Relaxed point defects in NaLiTe (Pnma)

Each is one defect in a periodic cell, named by the atoms that it adds and removes. Nearby atoms may have rearranged, and its site needn't be the most stable one. Unless it was free, the lattice is the bulk crystal's, which may come from another functional.

Sb in place of one Te atom (Li16Na16SbTe15, charge +3), loosely relaxed in HSE06:
48
Lattice="-7.6467 0 8.2914 -7.6467 0 -8.2914 -7.6467 -9.123 0" pbc="T T T"
Li -14.308 -8.015 -7.727
Na -11.727 -5.547 -6.773
Na -7.818 -1.142 -5.683
Te -13.104 -7.986 -5.185
Te -13.246 -3.487 -4.977
Li -10.476 -3.397 -4.625
Li -12.584 -5.753 -3.682
Li -4.868 -1.154 -3.616
Li -12.678 -1.244 -3.504
Te -9.828 -1.032 -3.205
Te -9.916 -5.63 -3.088
Na -15.099 -8.088 -2.732
Na -15.283 -3.352 -2.653
Na -7.546 -3.365 -2.511
Na -11.279 -8.087 -1.795
Na -19.189 -8.013 -1.604
Na -11.295 -3.246 -1.492
Te -5.748 -1.223 -0.973
Te -5.998 -5.774 -0.898
Te -13.661 -1.197 -0.889
Li -16.567 -5.442 -0.705
Te -13.866 -6.044 -0.589
Li -8.813 -5.672 -0.533
Li -8.447 -1.086 -0.534
Li -12.71 -8.231 0.575
Li -6.53 -3.451 0.554
Li -14.306 -3.431 0.656
Te -9.636 -7.986 0.855
Te -17.094 -3.415 0.9
Te -9.36 -3.315 0.89
Sb -15.556 -7.649 1.141
Na -11.539 -5.497 1.62
Na -3.917 -1.429 1.614
Na -11.724 -1.292 1.56
Na -7.81 -5.708 2.58
Na -7.7 -1.414 2.645
Na -15.6 -5.216 2.929
Te -13.527 -7.95 3.146
Te -13.223 -3.406 3.28
Li -10.278 -7.992 3.507
Li -10.387 -3.403 3.559
Li -18.034 -7.871 3.659
Li -12.68 -5.623 4.77
Te -9.713 -1.097 4.897
Te -9.845 -5.763 5.041
Na -15.325 -7.965 5.774
Na -11.389 -3.436 6.681
Li -8.86 -1.152 7.669

Sb in place of one Te atom (Li16Na16SbTe15, charge +2, atomic moments summing to 0.5 μB), loosely relaxed in HSE06:
48
Lattice="-7.6467 0 8.2914 -7.6467 0 -8.2914 -7.6467 -9.123 0" pbc="T T T"
Li -14.226 -7.984 -7.711
Na -11.615 -5.62 -6.721
Na -7.754 -1.159 -5.69
Te -13.09 -7.979 -5.154
Te -13.154 -3.446 -5.062
Li -10.406 -3.368 -4.687
Li -12.543 -5.693 -3.577
Li -4.87 -1.143 -3.622
Li -12.626 -1.23 -3.536
Te -9.805 -1.045 -3.216
Te -9.783 -5.61 -3.121
Na -15.077 -8.003 -2.735
Na -15.171 -3.422 -2.61
Na -7.543 -3.399 -2.576
Na -19.08 -7.993 -1.572
Na -11.3 -7.991 -1.572
Na -11.348 -3.381 -1.507
Te -13.59 -5.706 -0.98
Te -5.85 -1.224 -1.039
Te -5.913 -5.751 -0.909
Te -13.573 -1.117 -0.919
Li -16.295 -5.605 -0.649
Li -8.737 -5.685 -0.544
Li -8.554 -1.121 -0.531
Li -13.874 -8.071 0.215
Li -6.521 -3.447 0.541
Li -14.202 -3.419 0.556
Te -9.432 -7.988 0.913
Te -17.036 -3.443 0.861
Te -9.366 -3.382 0.899
Na -3.954 -1.209 1.447
Sb -16.347 -7.988 1.496
Na -11.612 -5.65 1.452
Na -11.638 -1.25 1.58
Na -7.748 -5.69 2.605
Na -15.528 -5.283 2.815
Na -7.776 -1.585 2.758
Te -13.815 -7.983 2.917
Te -13.189 -3.427 3.224
Li -10.065 -7.992 3.529
Li -10.406 -3.47 3.565
Li -18.037 -7.874 3.751
Li -12.671 -5.635 4.744
Te -9.741 -1.151 5.023
Te -9.826 -5.784 5.058
Na -15.297 -7.954 5.741
Na -11.353 -3.459 6.723
Li -8.738 -1.137 7.695

Sb in place of one Te atom (Li16Na16SbTe15, charge +1), relaxed in HSE06:
48
Lattice="-7.6467 0 8.2914 -7.6467 0 -8.2914 -7.6467 -9.123 0" pbc="T T T"
Li -14.215 -7.978 -7.696
Na -11.524 -5.66 -6.707
Na -7.754 -1.147 -5.679
Te -13.107 -7.983 -5.118
Te -13.182 -3.431 -5.081
Li -10.409 -3.368 -4.714
Li -12.516 -5.677 -3.602
Li -12.674 -1.187 -3.571
Li -4.869 -1.156 -3.603
Te -9.754 -5.636 -3.168
Te -9.825 -1.056 -3.228
Na -15.117 -7.983 -2.7
Na -15.191 -3.441 -2.597
Na -7.544 -3.402 -2.593
Na -11.317 -7.982 -1.591
Na -19.007 -7.983 -1.522
Na -11.337 -3.385 -1.528
Te -13.529 -5.631 -1.033
Te -5.884 -1.205 -1.035
Te -5.899 -5.752 -0.905
Te -13.548 -1.091 -0.911
Li -8.738 -5.709 -0.566
Li -16.235 -5.73 -0.48
Li -8.595 -1.115 -0.479
Li -14.002 -7.974 0.174
Li -14.19 -3.39 0.548
Li -6.541 -3.44 0.546
Te -9.432 -7.984 0.916
Te -9.374 -3.454 0.891
Te -17.025 -3.38 0.893
Sb -16.479 -7.98 1.342
Na -11.645 -5.676 1.45
Na -4.002 -1.168 1.447
Na -11.52 -1.184 1.588
Na -7.758 -5.694 2.614
Na -15.532 -5.349 2.719
Na -7.882 -1.492 2.721
Te -13.884 -7.988 2.863
Te -13.188 -3.419 3.213
Li -10.112 -7.988 3.532
Li -10.41 -3.485 3.577
Li -17.959 -7.982 3.671
Li -12.686 -5.66 4.72
Te -9.83 -5.786 5.07
Te -9.756 -1.205 5.115
Na -15.279 -7.985 5.703
Na -11.34 -3.456 6.761
Li -8.743 -1.143 7.721

Sb in place of one Te atom (Li16Na16SbTe15, atomic moments summing to 0.4 μB), relaxed in HSE06:
48
Lattice="-7.6467 0 8.2914 -7.6467 0 -8.2914 -7.6467 -9.123 0" pbc="T T T"
Li -14.188 -7.977 -7.705
Na -11.566 -5.659 -6.733
Na -7.757 -1.13 -5.686
Te -13.172 -7.981 -5.059
Te -13.198 -3.421 -5.051
Li -10.381 -3.417 -4.736
Li -12.564 -5.693 -3.561
Li -12.58 -1.136 -3.576
Li -4.918 -1.136 -3.561
Te -9.76 -1.128 -3.273
Te -9.751 -5.685 -3.22
Na -15.209 -7.981 -2.583
Na -15.182 -3.421 -2.613
Na -7.536 -3.423 -2.613
Na -18.979 -7.985 -1.595
Na -11.342 -7.979 -1.55
Na -11.351 -3.412 -1.54
Te -13.576 -5.689 -0.912
Te -5.892 -5.715 -0.903
Te -13.546 -1.127 -0.904
Te -5.937 -1.144 -0.907
Li -16.399 -5.709 -0.58
Li -8.726 -5.713 -0.588
Li -8.767 -1.14 -0.587
Li -14.089 -7.967 0.523
Li -14.203 -3.403 0.585
Li -6.556 -3.427 0.583
Sb -17.008 -7.982 0.941
Te -9.37 -7.981 0.894
Te -17.015 -3.392 0.894
Te -9.367 -3.447 0.888
Na -11.582 -5.688 1.524
Na -3.936 -1.15 1.526
Na -11.561 -1.176 1.552
Na -15.455 -5.656 2.612
Na -7.76 -5.705 2.606
Na -7.805 -1.187 2.616
Te -13.261 -7.983 3.198
Te -13.2 -3.419 3.242
Li -10.381 -7.984 3.526
Li -17.995 -7.986 3.571
Li -10.382 -3.43 3.552
Li -12.58 -5.697 4.715
Te -9.758 -5.709 5.023
Te -9.749 -1.156 5.07
Na -15.188 -7.983 5.673
Na -11.349 -3.425 6.753
Li -8.731 -1.136 7.703
